Relaxed structures from a DFT study of the Ni vacancy on Si-terminated fluorite NiSi2(311)

They can include metastable forms and reference structures, such as a clean host or a free molecule. Learned potentials proposed many of the starting structures, and made any amorphous part.

A slab (Ni24Si60), relaxed in r2SCAN with the first 35 atoms held:
84
Lattice="9.5214 -6.3158 0 9.5214 6.3158 0 0 0 24" pbc="T T F"
Si 1.904 0.574 6.5
Si 5.713 0.574 6.5
Si 9.521 0.574 6.5
Si 13.33 0.574 6.5
Si 17.139 0.574 6.5
Si 3.809 -1.148 7.312
Si 7.617 -1.148 7.312
Si 11.426 -1.148 7.312
Si 15.234 -1.148 7.312
Si 9.521 5.167 7.312
Ni 9.521 -5.167 7.718
Ni 3.809 1.148 7.718
Ni 7.617 1.148 7.718
Ni 11.426 1.148 7.718
Ni 15.234 1.148 7.718
Si 5.713 -2.871 8.124
Si 9.521 -2.871 8.124
Si 13.33 -2.871 8.124
Si 7.617 3.445 8.124
Si 11.426 3.445 8.124
Si 7.617 -4.593 8.936
Si 11.426 -4.593 8.936
Si 5.713 1.723 8.936
Si 9.521 1.723 8.936
Si 13.33 1.723 8.936
Ni 3.808 -2.297 9.342
Ni 7.617 -2.297 9.342
Ni 11.426 -2.297 9.342
Ni 15.234 -2.297 9.342
Ni 9.521 4.019 9.342
Si 0 0 9.748
Si 3.808 0 9.748
Si 7.617 0 9.748
Si 11.426 0 9.748
Si 15.234 0 9.748
Si 5.711 -1.748 10.538
Si 9.517 -1.784 10.561
Si 13.322 -1.793 10.554
Si 7.615 4.512 10.579
Si 11.416 4.557 10.552
Ni 9.526 0.52 10.946
Ni 1.896 0.559 10.91
Ni 5.701 0.535 10.984
Ni 13.343 0.496 10.97
Ni 17.169 0.512 11.003
Si 13.323 2.802 11.305
Si 7.581 -3.482 11.36
Si 11.384 -3.48 11.375
Si 5.723 2.84 11.351
Si 9.531 2.831 11.382
Si 7.628 1.057 12.191
Si 11.423 1.1 12.168
Si 15.237 1.095 12.217
Si 9.588 -5.258 12.336
Si 3.818 0.978 12.309
Ni 9.45 -2.961 12.521
Ni 13.32 -2.969 12.513
Ni 5.634 -2.925 12.455
Ni 11.509 3.353 12.477
Ni 7.61 3.342 12.59
Si 2.063 -0.619 12.86
Si 9.534 -0.718 12.983
Si 13.388 -0.681 13.032
Si 17.149 -0.707 12.956
Si 5.641 -0.683 13.068
Si 7.566 -2.484 13.806
Si 11.345 -2.43 13.793
Si 15.162 -2.391 13.875
Si 3.905 -2.441 14.059
Ni 7.627 -0.191 14.113
Ni 11.451 -0.101 14.095
Ni 15.341 -0.041 14.225
Si 4.079 2.091 14.521
Si 9.002 3.986 14.518
Si 7.614 2.075 14.636
Si 11.436 2.173 14.619
Si 15.278 2.296 14.56
Ni 11.193 4.445 14.627
Si 0.73 0.414 14.689
Si 9.545 0.508 15.23
Si 17.512 -0.294 15.292
Si 5.761 0.589 15.315
Si 13.353 0.672 15.255
Si 11.495 -3.991 15.586

A slab (Ni24Si60), relaxed in r2SCAN with the first 35 atoms held:
84
Lattice="9.5214 -6.3158 0 9.5214 6.3158 0 0 0 24" pbc="T T F"
Si 1.904 0.574 6.5
Si 5.713 0.574 6.5
Si 9.521 0.574 6.5
Si 13.33 0.574 6.5
Si 17.139 0.574 6.5
Si 3.809 -1.148 7.312
Si 7.617 -1.148 7.312
Si 11.426 -1.148 7.312
Si 15.234 -1.148 7.312
Si 9.521 5.167 7.312
Ni 9.521 -5.167 7.718
Ni 3.809 1.148 7.718
Ni 7.617 1.148 7.718
Ni 11.426 1.148 7.718
Ni 15.234 1.148 7.718
Si 5.713 -2.871 8.124
Si 9.521 -2.871 8.124
Si 13.33 -2.871 8.124
Si 7.617 3.445 8.124
Si 11.426 3.445 8.124
Si 7.617 -4.593 8.936
Si 11.426 -4.593 8.936
Si 5.713 1.723 8.936
Si 9.521 1.723 8.936
Si 13.33 1.723 8.936
Ni 3.808 -2.297 9.342
Ni 7.617 -2.297 9.342
Ni 11.426 -2.297 9.342
Ni 15.234 -2.297 9.342
Ni 9.521 4.019 9.342
Si 0 0 9.748
Si 3.808 0 9.748
Si 7.617 0 9.748
Si 11.426 0 9.748
Si 15.234 0 9.748
Si 5.704 -1.794 10.587
Si 9.521 -1.793 10.564
Si 13.325 -1.775 10.564
Si 7.614 4.51 10.551
Si 11.42 4.506 10.572
Ni 1.9 0.541 10.903
Ni 9.523 0.514 10.941
Ni 5.683 0.502 10.982
Ni 13.342 0.534 10.983
Ni 17.177 0.52 11.006
Si 11.419 -3.47 11.319
Si 5.692 2.819 11.33
Si 9.508 2.808 11.347
Si 7.605 -3.466 11.37
Si 13.29 2.833 11.381
Si 7.608 0.988 12.191
Si 3.785 1.061 12.2
Si 11.414 1.05 12.209
Si 9.571 -5.266 12.282
Si 15.268 1.008 12.259
Ni 5.678 -2.986 12.55
Ni 9.539 -2.988 12.516
Ni 13.296 -2.977 12.504
Ni 7.588 3.281 12.477
Ni 11.349 3.318 12.618
Si 1.909 -0.606 12.8
Si 17.211 -0.756 12.918
Si 9.603 -0.701 12.961
Si 13.452 -0.7 13.02
Si 5.756 -0.709 13.066
Si 5.693 3.714 13.942
Si 7.64 -2.522 14.006
Si 11.472 -2.438 13.994
Ni 7.717 -0.21 14.118
Si 13.376 3.364 14.061
Ni 15.414 -0.257 14.238
Ni 11.511 -0.136 14.151
Si 9.289 3.589 14.207
Si 3.838 -0.109 14.395
Si 7.529 2.033 14.53
Si 15.377 2.1 14.624
Si 0.454 0.23 14.68
Si 3.807 2.363 14.669
Ni 11.627 4.727 14.7
Si 9.651 -3.725 14.766
Si 11.357 2.159 14.801
Si 17.545 -0.879 15.296
Si 9.567 0.354 15.306
Si 13.417 0.519 15.28

A slab (Ni24Si60), relaxed in r2SCAN with the first 35 atoms held:
84
Lattice="9.5214 -6.3158 0 9.5214 6.3158 0 0 0 24" pbc="T T F"
Si 1.904 0.574 6.5
Si 5.713 0.574 6.5
Si 9.521 0.574 6.5
Si 13.33 0.574 6.5
Si 17.139 0.574 6.5
Si 3.809 -1.148 7.312
Si 7.617 -1.148 7.312
Si 11.426 -1.148 7.312
Si 15.234 -1.148 7.312
Si 9.521 5.167 7.312
Ni 9.521 -5.167 7.718
Ni 3.809 1.148 7.718
Ni 7.617 1.148 7.718
Ni 11.426 1.148 7.718
Ni 15.234 1.148 7.718
Si 5.713 -2.871 8.124
Si 9.521 -2.871 8.124
Si 13.33 -2.871 8.124
Si 7.617 3.445 8.124
Si 11.426 3.445 8.124
Si 7.617 -4.593 8.936
Si 11.426 -4.593 8.936
Si 5.713 1.723 8.936
Si 9.521 1.723 8.936
Si 13.33 1.723 8.936
Ni 3.808 -2.297 9.342
Ni 7.617 -2.297 9.342
Ni 11.426 -2.297 9.342
Ni 15.234 -2.297 9.342
Ni 9.521 4.019 9.342
Si 0 0 9.748
Si 3.808 0 9.748
Si 7.617 0 9.748
Si 11.426 0 9.748
Si 15.234 0 9.748
Si 5.718 -1.768 10.542
Si 9.524 -1.754 10.532
Si 13.334 -1.771 10.537
Si 7.624 4.508 10.612
Si 11.423 4.498 10.596
Ni 9.52 0.551 10.945
Ni 1.905 0.493 10.98
Ni 5.701 0.525 10.955
Ni 13.33 0.525 10.953
Ni 17.145 0.5 10.987
Si 7.622 -3.491 11.34
Si 11.441 -3.502 11.306
Si 5.719 2.826 11.332
Si 13.333 2.829 11.34
Si 9.527 2.834 11.392
Si 9.527 -5.255 12.22
Si 7.597 0.981 12.208
Si 11.421 1.018 12.199
Si 3.805 1.067 12.214
Si 15.23 1.09 12.203
Ni 9.552 -2.964 12.43
Ni 13.329 -2.971 12.464
Ni 5.717 -2.947 12.473
Ni 7.585 3.27 12.579
Ni 11.478 3.292 12.591
Si 9.478 -0.726 12.94
Si 1.868 -0.695 12.995
Si 5.633 -0.689 12.981
Si 13.283 -0.704 12.958
Si 17.038 -0.684 13.028
Si 11.475 -2.491 13.912
Si 3.878 -2.442 13.938
Si 15.184 -2.405 13.896
Si 7.66 -2.601 13.99
Ni 7.563 -0.277 14.136
Ni 11.37 -0.207 14.12
Ni 15.107 -0.073 14.13
Si 9.518 3.22 14.111
Ni 3.716 -0.039 14.22
Si 9.417 5.535 14.422
Si 9.672 -4.039 14.511
Si 7.45 2.04 14.63
Si 3.884 2.333 14.603
Si 15.208 2.258 14.567
Si 11.564 2.077 14.676
Si 9.468 0.543 15.187
Si 13.241 0.304 15.346
Si 5.695 0.36 15.326
Si 1.661 0.503 15.325

A slab (Ni24Si60), relaxed in r2SCAN with the first 35 atoms held:
84
Lattice="9.5214 -6.3158 0 9.5214 6.3158 0 0 0 24" pbc="T T F"
Si 1.904 0.574 6.5
Si 5.713 0.574 6.5
Si 9.521 0.574 6.5
Si 13.33 0.574 6.5
Si 17.139 0.574 6.5
Si 3.809 -1.148 7.312
Si 7.617 -1.148 7.312
Si 11.426 -1.148 7.312
Si 15.234 -1.148 7.312
Si 9.521 5.167 7.312
Ni 9.521 -5.167 7.718
Ni 3.809 1.148 7.718
Ni 7.617 1.148 7.718
Ni 11.426 1.148 7.718
Ni 15.234 1.148 7.718
Si 5.713 -2.871 8.124
Si 9.521 -2.871 8.124
Si 13.33 -2.871 8.124
Si 7.617 3.445 8.124
Si 11.426 3.445 8.124
Si 7.617 -4.593 8.936
Si 11.426 -4.593 8.936
Si 5.713 1.723 8.936
Si 9.521 1.723 8.936
Si 13.33 1.723 8.936
Ni 3.808 -2.297 9.342
Ni 7.617 -2.297 9.342
Ni 11.426 -2.297 9.342
Ni 15.234 -2.297 9.342
Ni 9.521 4.019 9.342
Si 0 0 9.748
Si 3.808 0 9.748
Si 7.617 0 9.748
Si 11.426 0 9.748
Si 15.234 0 9.748
Si 5.704 -1.794 10.586
Si 9.521 -1.793 10.564
Si 13.325 -1.774 10.564
Si 7.614 4.51 10.551
Si 11.419 4.506 10.573
Ni 1.9 0.541 10.902
Ni 9.523 0.515 10.941
Ni 5.683 0.502 10.981
Ni 13.342 0.535 10.984
Ni 17.177 0.52 11.006
Si 11.419 -3.47 11.319
Si 5.69 2.819 11.329
Si 9.507 2.808 11.348
Si 7.605 -3.466 11.37
Si 13.288 2.834 11.383
Si 7.607 0.986 12.191
Si 3.786 1.062 12.199
Si 11.414 1.051 12.209
Si 9.572 -5.266 12.283
Si 15.268 1.008 12.259
Ni 5.677 -2.986 12.549
Ni 9.538 -2.988 12.517
Ni 13.295 -2.977 12.503
Ni 7.586 3.279 12.475
Ni 11.346 3.32 12.622
Si 1.909 -0.605 12.801
Si 17.208 -0.758 12.916
Si 9.604 -0.701 12.961
Si 13.452 -0.7 13.02
Si 5.758 -0.709 13.066
Si 5.693 3.714 13.941
Si 7.64 -2.523 14.009
Si 11.473 -2.438 13.994
Ni 7.719 -0.211 14.118
Si 13.377 3.366 14.061
Ni 15.414 -0.257 14.238
Ni 11.513 -0.136 14.15
Si 9.29 3.586 14.2
Si 3.842 -0.105 14.394
Si 7.528 2.033 14.529
Si 15.377 2.1 14.622
Si 0.46 0.233 14.683
Si 3.808 2.366 14.669
Ni 11.638 4.735 14.703
Si 9.652 -3.725 14.767
Si 11.36 2.158 14.806
Si 17.551 -0.882 15.292
Si 9.569 0.354 15.306
Si 13.418 0.517 15.282

A slab (Ni24Si60), relaxed in r2SCAN with the first 35 atoms held:
84
Lattice="9.5214 -6.3158 0 9.5214 6.3158 0 0 0 24" pbc="T T F"
Si 1.904 0.574 6.5
Si 5.713 0.574 6.5
Si 9.521 0.574 6.5
Si 13.33 0.574 6.5
Si 17.139 0.574 6.5
Si 3.809 -1.148 7.312
Si 7.617 -1.148 7.312
Si 11.426 -1.148 7.312
Si 15.234 -1.148 7.312
Si 9.521 5.167 7.312
Ni 9.521 -5.167 7.718
Ni 3.809 1.148 7.718
Ni 7.617 1.148 7.718
Ni 11.426 1.148 7.718
Ni 15.234 1.148 7.718
Si 5.713 -2.871 8.124
Si 9.521 -2.871 8.124
Si 13.33 -2.871 8.124
Si 7.617 3.445 8.124
Si 11.426 3.445 8.124
Si 7.617 -4.593 8.936
Si 11.426 -4.593 8.936
Si 5.713 1.723 8.936
Si 9.521 1.723 8.936
Si 13.33 1.723 8.936
Ni 3.808 -2.297 9.342
Ni 7.617 -2.297 9.342
Ni 11.426 -2.297 9.342
Ni 15.234 -2.297 9.342
Ni 9.521 4.019 9.342
Si 0 0 9.748
Si 3.808 0 9.748
Si 7.617 0 9.748
Si 11.426 0 9.748
Si 15.234 0 9.748
Si 5.711 -1.747 10.538
Si 9.517 -1.784 10.561
Si 13.322 -1.793 10.554
Si 7.615 4.511 10.579
Si 11.416 4.558 10.552
Ni 9.526 0.521 10.946
Ni 1.896 0.559 10.909
Ni 5.701 0.535 10.983
Ni 13.343 0.496 10.97
Ni 17.169 0.512 11.003
Si 13.323 2.802 11.305
Si 7.581 -3.482 11.36
Si 11.384 -3.48 11.375
Si 5.723 2.84 11.351
Si 9.53 2.831 11.382
Si 7.628 1.056 12.191
Si 11.423 1.101 12.168
Si 15.237 1.096 12.217
Si 9.588 -5.259 12.338
Si 3.818 0.977 12.31
Ni 9.45 -2.961 12.521
Ni 13.32 -2.97 12.513
Ni 5.633 -2.924 12.455
Ni 11.509 3.353 12.476
Ni 7.609 3.342 12.591
Si 2.063 -0.619 12.861
Si 9.535 -0.718 12.983
Si 13.389 -0.682 13.032
Si 17.151 -0.707 12.956
Si 5.641 -0.682 13.068
Si 7.567 -2.484 13.805
Si 11.345 -2.429 13.792
Si 15.161 -2.389 13.876
Si 3.905 -2.444 14.061
Ni 7.627 -0.192 14.113
Ni 11.453 -0.1 14.094
Ni 15.343 -0.04 14.224
Si 4.082 2.093 14.523
Si 9.003 3.985 14.517
Si 7.615 2.073 14.636
Si 11.436 2.173 14.618
Si 15.28 2.296 14.56
Ni 11.194 4.444 14.627
Si 0.732 0.412 14.691
Si 9.545 0.507 15.229
Si 17.513 -0.296 15.293
Si 5.761 0.589 15.314
Si 13.354 0.674 15.255
Si 11.496 -3.99 15.585
